Relaxed structures from a DFT study of an O vacancy in a stack of orthorhombic Hf0.5Zr0.5O2 between TiN(111) electrodes

They can include metastable forms and reference structures, such as a clean host or a free molecule. Learned potentials proposed many of the starting structures, and made any amorphous part.

A periodic cell (Hf36N60O143Ti80Zr36, net moment 1.1 μB), relaxed in r2SCAN:
355
Lattice="15.1531 0 0 0 10.5307 0 -2.4378 1.1262 24.9902" pbc="T T T"
Ti 8.739 0.142 0
Ti 1.088 2.742 0.042
Ti 4.073 2.838 0.024
Ti 10.148 2.757 0.015
Ti 1.087 8.015 0.04
Ti 4.09 8.104 0.016
Ti 2.656 0.161 0.082
Ti 2.645 5.421 0.072
N 10.207 6.288 0.998
N 1.103 1.011 1.143
N 10.24 1.013 1.085
N 13.246 1.044 1.092
N 4.14 1.071 1.128
N 7.168 1.077 1.05
N 2.589 3.664 1.143
N 5.633 3.713 1.077
N 8.681 3.688 1.061
N 11.715 3.657 1.062
N 14.731 3.657 1.099
N 1.104 6.28 1.14
N 4.13 6.331 1.125
N 7.16 6.338 1.065
N 13.229 6.288 1.068
N 2.593 8.93 1.147
N 8.68 8.931 1.068
N 11.731 8.908 1.091
N 14.744 8.928 1.123
N 5.641 8.974 1.099
Ti 10.204 4.571 2.241
Ti 8.679 7.179 2.228
Ti 2.609 1.935 2.34
Ti 5.642 1.945 2.272
Ti 8.674 1.922 2.269
Ti 11.729 1.92 2.271
Ti 14.736 1.906 2.323
Ti 1.105 4.545 2.326
Ti 7.17 4.547 2.256
Ti 13.234 4.527 2.274
Ti 4.13 4.562 2.329
Ti 2.607 7.195 2.342
Ti 5.646 7.215 2.266
Ti 11.723 7.183 2.258
Ti 14.735 7.164 2.322
Ti 1.092 9.816 2.333
Ti 4.144 9.828 2.327
Ti 7.169 9.82 2.265
Ti 10.203 9.826 2.3
Ti 13.235 9.79 2.294
N 5.652 0.187 3.519
N 8.694 0.17 3.504
N 11.721 0.159 3.53
N 7.172 2.805 3.501
N 10.206 2.797 3.507
N 13.224 2.793 3.54
N 5.648 5.445 3.514
N 8.694 5.433 3.486
N 11.713 5.423 3.505
N 7.177 8.068 3.501
N 10.205 8.051 3.503
N 13.219 8.052 3.544
N 14.735 0.163 3.568
N 1.093 2.792 3.578
N 4.125 2.798 3.559
N 2.609 5.421 3.576
N 14.733 5.421 3.557
N 1.091 8.056 3.576
N 4.127 8.059 3.555
N 2.608 10.689 3.576
Ti 7.184 1.017 4.717
Ti 8.7 3.683 4.713
Ti 7.169 6.299 4.704
Ti 10.201 6.325 4.742
Ti 8.691 8.943 4.723
Ti 1.106 1.029 4.847
Ti 4.123 1.038 4.793
Ti 13.2 1.018 4.796
Ti 10.204 1.057 4.756
Ti -0.422 3.674 4.783
Ti 2.622 3.682 4.832
Ti 5.644 3.662 4.76
Ti 11.703 3.676 4.779
Ti 1.113 6.296 4.834
Ti 4.123 6.293 4.807
Ti 13.193 6.279 4.778
Ti -0.421 8.945 4.793
Ti 2.627 8.938 4.827
Ti 5.654 8.939 4.762
Ti 11.698 8.935 4.79
N 5.694 1.93 5.941
N 8.697 1.91 5.931
N 10.202 4.53 5.936
N 7.185 4.565 5.872
N 5.662 7.194 5.939
N 8.687 7.171 5.926
N 10.187 9.802 5.937
N 7.176 9.856 5.91
N -0.441 1.907 6.007
N 2.632 1.884 6.021
N 11.713 1.943 5.966
N 4.152 4.529 6.002
N 1.1 4.553 6.006
N 13.177 4.581 5.997
N -0.443 7.173 5.986
N 2.619 7.152 6.004
N 11.702 7.203 5.961
N 1.083 9.813 6.013
N 4.152 9.802 5.967
N 13.166 9.845 6.005
Ti 7.224 2.853 7.014
Ti 5.73 5.416 7.008
Ti 8.678 5.384 7.042
Ti 7.187 8.107 6.991
Ti 5.642 10.723 7.027
Ti 4.206 2.777 7.147
Ti 10.214 2.754 7.121
Ti 13.244 2.856 7.095
Ti -0.46 5.406 7.102
Ti 11.627 5.492 7.083
Ti 10.204 8.031 7.118
Ti 4.184 8.079 7.128
Ti 13.231 8.109 7.075
Ti -0.499 10.679 7.135
Ti 8.691 10.673 7.056
Ti 11.612 10.763 7.103
Ti 1.085 2.806 7.151
Ti 2.645 5.367 7.194
Ti 1.072 8.066 7.151
Ti 2.662 10.602 7.185
O 5.814 9.001 8.142
O 5.844 3.668 8.194
O 7.167 6.348 8.165
O 1.201 1.089 8.362
O -0.568 3.517 8.448
O 8.71 3.623 8.434
O 1.115 6.391 8.38
O -0.619 8.746 8.427
O 4.229 0.923 8.493
O 9.932 1.014 8.492
O 9.962 6.266 8.456
O 8.7 8.825 8.452
Zr 2.675 2.254 9.549
Zr 10.466 4.495 9.585
Zr 0.724 4.724 9.593
Zr 2.59 7.557 9.588
Zr 10.47 9.772 9.587
Zr 0.65 9.969 9.599
Zr 8.097 1.863 9.726
Zr 13.123 1.742 9.819
Zr 4.941 4.448 9.836
Zr 8.115 7.124 9.772
Zr 13.151 7.107 9.839
Zr 4.82 9.658 9.787
O 6.667 0.602 10.614
O 6.656 3.184 10.723
O 11.752 3.222 10.704
O 6.66 5.85 10.699
O 6.636 8.444 10.711
O 11.838 8.509 10.706
O 11.714 0.587 10.81
O 11.721 5.848 10.8
O 1.755 0.728 11.004
O 1.407 3.29 10.981
O 1.743 6.002 11.046
O 9.181 0.525 11.087
O 4.021 2.931 11.135
O 9.217 3.149 11.107
O -0.807 5.646 11.055
O 9.184 5.796 11.074
O 9.238 8.41 11.145
O 1.251 8.575 11.059
O -0.819 10.827 11.114
O 3.94 8.174 11.261
O -1.08 2.853 11.406
O 4.388 5.446 11.637
O 4.368 10.726 11.583
Hf 7.756 9.759 11.936
Hf 5.537 1.811 11.996
Hf 10.585 1.86 12.041
Hf 12.912 4.439 12.028
Hf 7.761 4.488 11.961
Hf 5.517 7.095 12.022
Hf 10.623 7.12 12.06
Hf 12.928 9.688 12.075
Hf 0.488 1.816 12.209
Hf 2.706 4.479 12.177
Hf 0.411 7.095 12.218
Hf 2.696 9.717 12.16
O 6.901 0.677 13.23
O 11.913 0.638 13.313
O 6.47 3.312 13.253
O 11.535 3.282 13.275
O 6.902 5.946 13.264
O 11.908 5.889 13.313
O 6.465 8.583 13.252
O 11.489 8.575 13.294
O 1.44 3.19 13.474
O 1.767 5.824 13.497
O 1.43 8.457 13.505
O 1.787 11.096 13.492
O 8.866 4.004 13.737
O 8.843 9.283 13.746
O 9.535 1.378 13.785
O 9.541 6.636 13.778
O -1.215 9.248 13.84
O -0.597 1.295 13.92
O 4.547 1.423 13.903
O -1.242 3.987 13.851
O 3.783 3.971 13.93
O 4.542 6.691 13.935
O 3.781 9.246 13.938
O -0.587 6.551 13.958
Zr 12.904 2.222 14.617
Zr 7.844 2.254 14.558
Zr 10.52 4.849 14.593
Zr 5.47 4.882 14.56
Zr 7.847 7.522 14.554
Zr 12.902 7.493 14.58
Zr 5.464 10.142 14.553
Zr 10.507 10.126 14.589
Zr 2.852 2.184 14.726
Zr 2.835 7.456 14.73
Zr 0.408 4.806 14.76
Zr 0.427 10.079 14.762
O 6.879 0.856 15.845
O 6.5 3.5 15.841
O 6.492 8.763 15.842
O 11.894 0.86 15.894
O 11.536 3.489 15.869
O 6.885 6.119 15.854
O 11.899 6.124 15.877
O 11.537 8.759 15.864
O 1.782 0.871 16.013
O 1.45 3.491 16.036
O 1.782 6.138 16.02
O 1.445 8.764 16.05
O 8.894 2.833 16.332
O 8.893 8.098 16.328
O -1.211 2.818 16.401
O 4.461 5.436 16.367
O 9.512 5.445 16.368
O -1.211 8.086 16.397
O 4.458 10.708 16.36
O 9.503 10.717 16.374
O 3.845 2.82 16.452
O -0.601 5.445 16.506
O 3.839 8.089 16.456
O -0.609 10.72 16.492
Hf 5.521 1.902 17.1
Hf 10.529 1.909 17.135
Hf 7.845 4.532 17.125
Hf 5.516 7.167 17.095
Hf 10.54 7.179 17.113
Hf 7.837 9.801 17.12
Hf 12.875 4.532 17.163
Hf 2.82 4.552 17.222
Hf 2.827 9.815 17.225
Hf 12.874 9.791 17.163
Hf 0.431 1.907 17.261
Hf 0.425 7.175 17.265
O 6.517 3.242 18.399
O 11.518 3.277 18.429
O 6.845 5.886 18.424
O 11.874 5.91 18.435
O 6.503 8.512 18.413
O 11.518 8.535 18.424
O 6.843 11.153 18.433
O 1.761 5.824 18.529
O 1.761 11.095 18.52
O 11.866 11.168 18.451
O 1.45 3.198 18.591
O 1.454 8.463 18.598
O 4.453 1.353 18.786
O 4.45 6.622 18.775
O 9.487 1.396 18.878
O -1.254 3.99 18.914
O 3.841 3.964 18.925
O 8.85 4.003 18.917
O 9.489 6.644 18.852
O 3.84 9.235 18.933
O -1.25 9.256 18.911
O 8.849 9.273 18.882
O -0.609 1.358 19.009
O -0.608 6.625 19.015
Zr 7.847 2.234 19.737
Zr 12.875 2.252 19.719
Zr 5.467 4.877 19.663
Zr 10.494 4.902 19.687
Zr 7.854 7.481 19.695
Zr 12.87 7.521 19.715
Zr 5.458 10.152 19.68
Zr 10.478 10.156 19.702
Zr 2.889 2.167 19.773
Zr 0.392 4.819 19.79
Zr 2.901 7.431 19.777
Zr 0.397 10.083 19.785
O 1.711 0.956 21.041
O 6.438 3.553 20.998
O 11.449 8.822 21.047
O 11.42 3.548 21.052
O 4.211 5.775 21.109
O 1.717 6.219 21.057
O 6.777 6.157 21.089
O 11.889 6.178 21.058
O 6.431 8.792 21.059
O 4.193 11.036 21.124
O 6.745 11.433 21.093
O 11.91 11.448 21.088
O 1.413 3.596 21.241
O 1.404 8.859 21.245
O 8.93 8.207 21.326
O -1.258 2.977 21.409
O 3.873 3.087 21.432
O 9.409 5.628 21.366
O -1.249 8.241 21.407
O 3.865 8.338 21.44
O 9.422 10.917 21.359
O 8.854 2.932 21.471
O -0.71 5.526 21.488
O -0.695 10.792 21.488
Hf 7.899 9.804 22.116
Hf 0.291 1.944 22.173
Hf 5.338 1.994 22.211
Hf 7.885 4.626 22.162
Hf 2.857 4.743 22.234
Hf 0.282 7.193 22.186
Hf 5.358 7.228 22.213
Hf 2.84 9.972 22.223
Hf 10.494 2.014 22.264
Hf 12.797 4.64 22.272
Hf 10.476 7.263 22.273
Hf 12.822 9.89 22.254
O 12.2 3.034 23.62
O 11.082 5.648 23.582
O 4.593 5.679 23.608
O 12.222 8.308 23.619
O 10.969 10.946 23.623
O 4.727 11.062 23.641
O 6.337 3.045 23.666
O 1.626 5.745 23.667
O 1.625 11.025 23.656
O 7.758 10.996 23.765
O 0.198 3.043 23.855
O 0.209 8.322 23.857
Ti 10.777 3.921 24.915
Ti 4.722 4.006 24.922
Ti 9.306 6.499 24.909
Ti 6.186 6.572 24.922
Ti 10.835 9.196 24.931
Ti 4.674 9.275 24.922
Ti 9.329 1.201 24.987
Ti 3.201 1.292 24.984
Ti 12.319 1.289 24.965
Ti 3.217 6.587 24.966
Ti 12.335 6.561 24.952
Ti 7.785 9.207 24.984

A periodic cell (Hf36N60O143Ti80Zr36, net moment 0.1 μB), relaxed in r2SCAN:
355
Lattice="15.1531 0 0 0 10.5307 0 -2.4378 1.1262 24.9902" pbc="T T T"
Ti 8.737 0.139 0.003
Ti 11.764 0.073 0
Ti 5.637 0.162 -0.002
Ti 1.086 2.74 0.045
Ti 4.071 2.836 0.028
Ti 10.146 2.756 0.018
Ti 1.085 8.013 0.044
Ti 4.088 8.101 0.019
Ti 2.654 0.158 0.085
Ti 2.643 5.418 0.076
N 10.205 6.286 1.002
N 1.101 1.008 1.147
N 10.238 1.01 1.089
N 13.244 1.041 1.095
N 4.138 1.068 1.131
N 7.166 1.073 1.054
N 2.587 3.66 1.147
N 5.631 3.71 1.081
N 8.678 3.685 1.066
N 11.713 3.654 1.066
N 14.729 3.654 1.103
N 1.102 6.276 1.144
N 4.128 6.328 1.129
N 7.159 6.333 1.068
N 13.227 6.285 1.072
N 8.678 8.929 1.071
N 11.73 8.906 1.094
N 14.743 8.925 1.127
N 5.639 8.97 1.103
N 2.591 8.927 1.151
Ti 10.203 4.57 2.244
Ti 8.678 7.176 2.232
Ti 2.607 1.932 2.344
Ti 5.64 1.943 2.275
Ti 8.673 1.919 2.273
Ti 11.726 1.917 2.275
Ti 14.734 1.903 2.326
Ti 1.103 4.541 2.33
Ti 7.167 4.543 2.26
Ti 13.232 4.524 2.277
Ti 4.128 4.559 2.333
Ti 2.605 7.192 2.346
Ti 5.643 7.213 2.269
Ti 11.72 7.18 2.261
Ti 14.733 7.162 2.325
Ti 1.091 9.813 2.337
Ti 4.142 9.825 2.332
Ti 7.166 9.816 2.269
Ti 10.201 9.822 2.304
Ti 13.233 9.786 2.297
N 5.65 0.183 3.523
N 8.692 0.167 3.508
N 7.17 2.802 3.504
N 10.204 2.793 3.511
N 13.222 2.79 3.544
N 5.646 5.442 3.518
N 8.691 5.43 3.489
N 11.711 5.42 3.508
N 10.203 8.049 3.507
N 13.217 8.048 3.548
N 7.175 8.064 3.505
N 11.719 10.687 3.533
N 1.091 2.788 3.582
N 4.123 2.795 3.564
N 2.607 5.417 3.581
N 14.731 5.418 3.561
N 1.089 8.053 3.58
N 4.125 8.055 3.56
N 2.606 10.685 3.58
N 14.733 10.69 3.571
Ti 7.182 1.014 4.721
Ti 8.698 3.68 4.717
Ti 7.166 6.296 4.707
Ti 10.199 6.323 4.745
Ti 8.689 8.941 4.726
Ti 4.12 1.034 4.796
Ti 13.198 1.015 4.799
Ti 10.202 1.053 4.759
Ti -0.424 3.669 4.787
Ti 2.619 3.679 4.836
Ti 5.642 3.658 4.764
Ti 11.7 3.672 4.782
Ti 1.111 6.291 4.838
Ti 4.121 6.289 4.812
Ti 13.191 6.276 4.78
Ti -0.422 8.941 4.797
Ti 2.625 8.935 4.832
Ti 5.652 8.935 4.766
Ti 11.696 8.931 4.794
Ti 1.104 1.026 4.851
N 5.692 1.926 5.944
N 8.695 1.906 5.934
N 10.2 4.527 5.939
N 7.184 4.561 5.876
N 5.659 7.19 5.943
N 8.685 7.168 5.93
N 10.185 9.799 5.94
N 7.174 9.852 5.913
N -0.443 1.903 6.011
N 2.63 1.879 6.027
N 11.711 1.94 5.969
N 1.098 4.548 6.011
N 4.15 4.525 6.006
N 13.175 4.577 6
N 2.617 7.146 6.009
N -0.445 7.169 5.99
N 11.7 7.2 5.965
N 1.081 9.809 6.017
N 4.149 9.799 5.971
N 13.164 9.842 6.008
Ti 7.222 2.849 7.018
Ti 5.73 5.412 7.011
Ti 8.676 5.379 7.046
Ti 7.185 8.104 6.995
Ti 5.639 10.719 7.029
Ti 10.213 2.749 7.126
Ti 4.204 2.773 7.15
Ti 13.241 2.852 7.097
Ti -0.462 5.402 7.106
Ti 11.623 5.489 7.084
Ti 10.203 8.026 7.123
Ti 4.181 8.076 7.133
Ti 13.228 8.106 7.077
Ti -0.501 10.674 7.139
Ti 8.69 10.668 7.061
Ti 11.609 10.76 7.105
Ti 1.082 2.802 7.155
Ti 2.642 5.36 7.202
Ti 1.07 8.063 7.156
Ti 2.658 10.594 7.192
O 5.813 8.997 8.146
O 5.844 3.662 8.199
O 7.165 6.344 8.169
O 1.197 1.083 8.369
O 8.709 3.623 8.438
O 1.108 6.389 8.386
O -0.621 8.743 8.43
O 4.227 0.921 8.496
O 9.934 1.012 8.494
O -0.574 3.511 8.455
O 9.962 6.263 8.456
O 8.697 8.824 8.454
Zr 2.675 2.25 9.55
Zr 10.464 4.495 9.59
Zr 0.721 4.721 9.598
Zr 2.59 7.551 9.591
Zr 10.468 9.772 9.591
Zr 0.646 9.963 9.606
Zr 8.096 1.864 9.729
Zr 13.126 1.748 9.822
Zr 4.941 4.453 9.835
Zr 8.114 7.126 9.773
Zr 13.152 7.119 9.842
Zr 4.819 9.656 9.79
O 6.667 0.604 10.618
O 6.658 3.186 10.727
O 11.754 3.225 10.707
O 6.66 5.852 10.703
O 6.636 8.445 10.714
O 11.838 8.514 10.713
O 11.716 0.591 10.812
O 11.721 5.852 10.8
O 1.754 0.726 11.009
O 1.412 3.29 10.984
O 9.181 0.527 11.091
O 4.022 2.934 11.133
O 9.219 3.152 11.109
O -0.808 5.651 11.056
O 9.184 5.798 11.076
O 1.742 6 11.05
O 9.239 8.412 11.147
O 1.257 8.574 11.064
O -0.82 10.834 11.118
O 3.939 8.175 11.264
O -1.076 2.86 11.408
O 4.388 5.446 11.64
O 4.369 10.727 11.585
Hf 7.756 9.761 11.939
Hf 5.537 1.813 11.998
Hf 10.585 1.862 12.044
Hf 12.913 4.444 12.03
Hf 7.761 4.489 11.964
Hf 5.517 7.096 12.025
Hf 10.624 7.123 12.061
Hf 12.93 9.692 12.08
Hf 0.489 1.817 12.212
Hf 2.707 4.48 12.183
Hf 0.411 7.097 12.221
Hf 2.698 9.718 12.165
O 6.901 0.678 13.233
O 11.913 0.641 13.317
O 6.47 3.313 13.257
O 11.535 3.285 13.278
O 6.902 5.947 13.268
O 11.908 5.892 13.315
O 6.466 8.584 13.255
O 11.49 8.578 13.299
O 1.441 3.19 13.477
O 1.766 5.824 13.501
O 1.432 8.457 13.509
O 1.788 11.097 13.497
O 8.866 4.006 13.74
O 8.843 9.285 13.749
O 9.535 1.38 13.788
O 9.541 6.638 13.78
O -1.214 9.25 13.843
O -0.597 1.296 13.923
O 4.546 1.424 13.905
O -1.242 3.989 13.854
O 3.784 3.971 13.932
O 4.542 6.691 13.938
O 3.783 9.247 13.941
O -0.587 6.552 13.961
Zr 12.904 2.224 14.62
Zr 7.845 2.255 14.56
Zr 5.471 4.883 14.563
Zr 10.52 4.851 14.595
Zr 7.849 7.523 14.556
Zr 12.901 7.495 14.583
Zr 5.465 10.143 14.556
Zr 10.507 10.128 14.592
Zr 2.852 2.185 14.73
Zr 2.836 7.457 14.734
Zr 0.407 4.807 14.764
Zr 0.428 10.08 14.765
O 6.879 0.858 15.848
O 6.5 3.502 15.845
O 6.493 8.764 15.845
O 11.894 0.862 15.898
O 11.536 3.491 15.872
O 6.885 6.12 15.858
O 11.899 6.126 15.881
O 11.537 8.762 15.867
O 1.782 0.874 16.017
O 1.45 3.493 16.039
O 1.781 6.141 16.024
O 1.445 8.766 16.054
O 8.894 2.835 16.335
O 8.893 8.099 16.33
O -1.21 2.821 16.404
O 4.46 5.438 16.368
O 9.512 5.446 16.37
O -1.21 8.088 16.399
O 4.458 10.71 16.362
O 9.502 10.718 16.377
O 3.845 2.822 16.455
O -0.602 5.447 16.509
O 3.84 8.091 16.46
O -0.609 10.722 16.494
Hf 5.521 1.903 17.104
Hf 10.528 1.91 17.139
Hf 7.846 4.533 17.128
Hf 5.516 7.168 17.098
Hf 10.54 7.18 17.117
Hf 7.837 9.801 17.124
Hf 12.875 4.534 17.166
Hf 2.821 4.554 17.226
Hf 2.827 9.816 17.229
Hf 12.874 9.793 17.166
Hf 0.431 1.909 17.265
Hf 0.425 7.177 17.269
O 6.518 3.242 18.403
O 11.519 3.278 18.433
O 6.844 5.885 18.429
O 11.873 5.91 18.439
O 6.504 8.511 18.417
O 11.519 8.535 18.427
O 6.842 11.152 18.437
O 1.76 5.825 18.533
O 1.76 11.095 18.524
O 11.866 11.168 18.455
O 1.451 3.198 18.595
O 1.454 8.463 18.602
O 4.452 1.353 18.788
O 4.449 6.622 18.777
O 9.486 1.397 18.88
O -1.254 3.99 18.917
O 3.842 3.964 18.927
O 8.85 4.003 18.921
O 9.488 6.644 18.855
O 3.841 9.235 18.936
O -1.25 9.256 18.914
O 8.849 9.273 18.886
O -0.61 1.359 19.013
O -0.609 6.625 19.018
Zr 7.847 2.233 19.741
Zr 12.874 2.252 19.722
Zr 5.466 4.877 19.668
Zr 10.493 4.902 19.692
Zr 7.853 7.481 19.7
Zr 12.87 7.521 19.72
Zr 5.457 10.152 19.684
Zr 10.478 10.157 19.706
Zr 2.89 2.167 19.777
Zr 0.391 4.819 19.794
Zr 2.902 7.43 19.781
Zr 0.397 10.083 19.79
O 1.71 0.957 21.045
O 6.438 3.553 21.002
O 11.419 3.548 21.055
O 4.208 5.779 21.111
O 1.716 6.22 21.06
O 6.775 6.157 21.096
O 11.889 6.178 21.063
O 6.431 8.792 21.062
O 11.448 8.823 21.05
O 4.191 11.039 21.125
O 6.744 11.434 21.097
O 11.909 11.448 21.091
O 1.413 3.596 21.246
O 1.404 8.86 21.249
O 8.93 8.207 21.331
O -1.259 2.978 21.412
O 3.873 3.09 21.433
O 9.407 5.628 21.37
O -1.25 8.242 21.41
O 3.866 8.341 21.442
O 9.421 10.918 21.361
O 8.854 2.932 21.474
O -0.711 5.526 21.491
O -0.696 10.793 21.492
Hf 7.898 9.804 22.119
Hf 0.29 1.944 22.176
Hf 5.336 1.994 22.215
Hf 7.885 4.624 22.165
Hf 2.857 4.744 22.238
Hf 0.281 7.194 22.19
Hf 5.354 7.23 22.218
Hf 2.839 9.973 22.228
Hf 10.494 2.015 22.269
Hf 12.796 4.64 22.276
Hf 10.477 7.266 22.278
Hf 12.82 9.892 22.259
O 12.197 3.032 23.622
O 11.077 5.647 23.586
O 4.596 5.677 23.609
O 12.22 8.305 23.622
O 10.969 10.944 23.625
O 4.724 11.059 23.643
O 6.336 3.043 23.669
O 1.624 5.743 23.671
O 1.622 11.023 23.659
O 7.757 10.995 23.768
O 0.195 3.041 23.86
O 0.207 8.319 23.862
Ti 10.775 3.92 24.919
Ti 4.72 4.005 24.925
Ti 9.303 6.495 24.911
Ti 6.186 6.567 24.925
Ti 10.832 9.192 24.935
Ti 4.673 9.271 24.924
Ti 12.317 1.285 24.969
Ti 3.214 6.583 24.971
Ti 12.334 6.556 24.956
Ti 7.783 9.205 24.988
